Relaxed surfaces of MgBi2O6 (P42/mnm)

Miller indices refer to the conventional cell with roughly a = 4.8 Å, c = 9.7 Å. A slab's termination, or an adsorbate's site, needn't be the most stable one. Unless it was free, the lattice is the bulk crystal's, which may come from another functional.

A (110) slab with CH3 added as an adsorbate (Bi12CH3Mg6O36, net moment 1 μB), relaxed in r2SCAN with the first 18 atoms held:
58
Lattice="6.849 0 0 0 9.7619 0 0 0 24.0002" pbc="T T F"
O 6.845 0.002 5.883
O 0.01 3.265 6.028
O 0.014 6.502 6.029
O 4.679 1.609 7.137
O 2.097 4.884 7.083
O 4.733 4.885 7.09
O 4.683 8.156 7.144
O 2.15 1.603 7.184
Bi 6.843 1.643 7.172
Mg 6.843 4.884 7.232
Bi 6.842 8.124 7.172
O 2.154 8.167 7.178
Mg 3.423 0.003 7.401
Bi 3.416 3.228 7.393
Bi 3.414 6.541 7.396
O 6.825 0.002 8.579
O 6.823 3.232 8.67
O 6.829 6.536 8.672
O 3.424 3.29 9.428
O 3.422 6.483 9.44
O 3.427 9.726 9.398
Mg 6.84 0.01 10.723
O 1.344 1.592 10.692
Bi 3.415 1.606 10.723
O 5.486 1.595 10.72
Bi 6.841 3.246 10.748
O 1.352 4.891 10.771
Mg 3.416 4.883 10.78
O 5.478 4.889 10.791
Bi 6.838 6.506 10.751
Bi 3.415 8.123 10.788
O 1.327 8.157 10.788
O 5.503 8.16 10.805
O 3.406 3.244 12.045
O 3.405 0.008 12.093
O 3.409 6.487 12.1
O 0.018 3.208 12.825
O 0.009 0.087 12.852
O 6.848 6.514 12.888
Bi 3.416 3.183 14.089
Mg 3.421 9.754 14.083
Mg 0.003 4.806 14.227
Bi 3.439 6.517 14.185
Bi 0.003 8.202 14.179
O 4.692 1.568 14.332
Bi 6.845 1.651 14.342
O 2.107 8.209 14.331
O 4.75 8.22 14.288
O 2.148 1.566 14.353
O 2.086 4.766 14.391
O 4.769 4.751 14.355
O 6.847 3.244 15.522
O 6.805 6.487 15.477
O 6.846 9.728 15.591
C 0.331 6.596 16.841
H 1.371 6.923 16.945
H 0.227 5.607 17.292
H 6.541 7.307 17.368

A (110) slab with CH3 added as an adsorbate (Bi12CH3Mg6O36, net moment 1 μB), relaxed in r2SCAN with the first 18 atoms held:
58
Lattice="6.849 0 0 0 9.7619 0 0 0 24.0002" pbc="T T F"
O 6.845 0.002 5.883
O 0.01 3.265 6.028
O 0.014 6.502 6.029
O 4.679 1.609 7.137
O 2.097 4.884 7.083
O 4.733 4.885 7.09
O 4.683 8.156 7.144
O 2.15 1.603 7.184
Bi 6.843 1.643 7.172
Mg 6.843 4.884 7.232
Bi 6.842 8.124 7.172
O 2.154 8.167 7.178
Mg 3.423 0.003 7.401
Bi 3.416 3.228 7.393
Bi 3.414 6.541 7.396
O 6.825 0.002 8.579
O 6.823 3.232 8.67
O 6.829 6.536 8.672
O 3.431 0.004 9.4
O 3.427 3.284 9.438
O 3.424 6.486 9.44
Mg 6.839 0.003 10.703
Bi 6.841 3.26 10.746
O 1.36 4.883 10.738
Bi 6.843 6.508 10.747
O 1.332 1.591 10.766
Bi 3.416 1.627 10.758
O 5.5 1.595 10.792
Mg 3.416 4.884 10.788
O 5.474 4.885 10.768
Bi 3.417 8.145 10.759
O 1.333 8.177 10.768
O 5.501 8.175 10.794
O 3.404 0.005 12.094
O 3.405 3.258 12.091
O 3.401 6.51 12.089
O 0.016 3.267 12.838
O 0.015 6.498 12.839
O 6.848 0.002 13.019
Mg 3.441 0.001 14.062
Bi 3.421 3.21 14.155
Bi 3.427 6.553 14.152
O 4.72 1.55 14.329
Bi 0.002 1.709 14.281
Bi 0.007 8.058 14.279
O 4.726 8.213 14.314
O 2.135 1.537 14.372
Mg 0.002 4.884 14.365
O 2.1 4.884 14.415
O 4.751 4.878 14.399
O 2.143 8.23 14.388
O 0.012 3.225 15.544
O 6.843 6.544 15.546
O 6.776 0 15.726
H 1.646 0.215 16.892
C 0.582 9.747 16.992
H 0.467 8.753 17.427
H 0.113 0.728 17.637

A (110) slab with CH3 added as an adsorbate (Bi12CH3Mg6O36, net moment 1 μB), relaxed in r2SCAN with the first 18 atoms held:
58
Lattice="6.849 0 0 0 9.7619 0 0 0 24.0002" pbc="T T F"
O 6.845 0.002 5.883
O 0.01 3.265 6.028
O 0.014 6.502 6.029
O 4.679 1.609 7.137
O 2.097 4.884 7.083
O 4.733 4.885 7.09
O 4.683 8.156 7.144
O 2.15 1.603 7.184
Bi 6.843 1.643 7.172
Mg 6.843 4.884 7.232
Bi 6.842 8.124 7.172
O 2.154 8.167 7.178
Mg 3.423 0.003 7.401
Bi 3.416 3.228 7.393
Bi 3.414 6.541 7.396
O 6.825 0.002 8.579
O 6.823 3.232 8.67
O 6.829 6.536 8.672
O 3.424 3.29 9.429
O 3.423 6.482 9.44
O 3.429 9.729 9.398
Mg 6.84 0.01 10.716
O 1.344 1.591 10.694
Bi 3.415 1.607 10.727
O 5.487 1.594 10.723
Bi 6.841 3.246 10.748
O 1.353 4.891 10.772
Mg 3.416 4.883 10.779
O 5.479 4.889 10.793
Bi 6.839 6.506 10.751
Bi 3.416 8.125 10.782
O 1.329 8.158 10.784
O 5.503 8.161 10.805
O 3.404 3.245 12.05
O 3.404 0.004 12.096
O 3.409 6.488 12.096
O 0.017 3.21 12.828
O 0.01 0.086 12.857
O 0.004 6.517 12.89
Bi 3.415 3.184 14.095
Mg 3.421 9.75 14.083
Mg 0.004 4.808 14.228
Bi 3.44 6.516 14.173
Bi 0.004 8.201 14.182
O 4.692 1.565 14.337
Bi 6.845 1.65 14.342
O 2.113 8.201 14.346
O 4.746 8.211 14.293
O 2.147 1.563 14.362
O 2.09 4.78 14.399
O 4.765 4.763 14.357
O 0 3.245 15.52
O 6.803 6.486 15.48
O 6.844 9.726 15.593
C 0.321 6.594 16.846
H 1.332 6.997 16.961
H 0.291 5.59 17.276
H 6.478 7.242 17.389
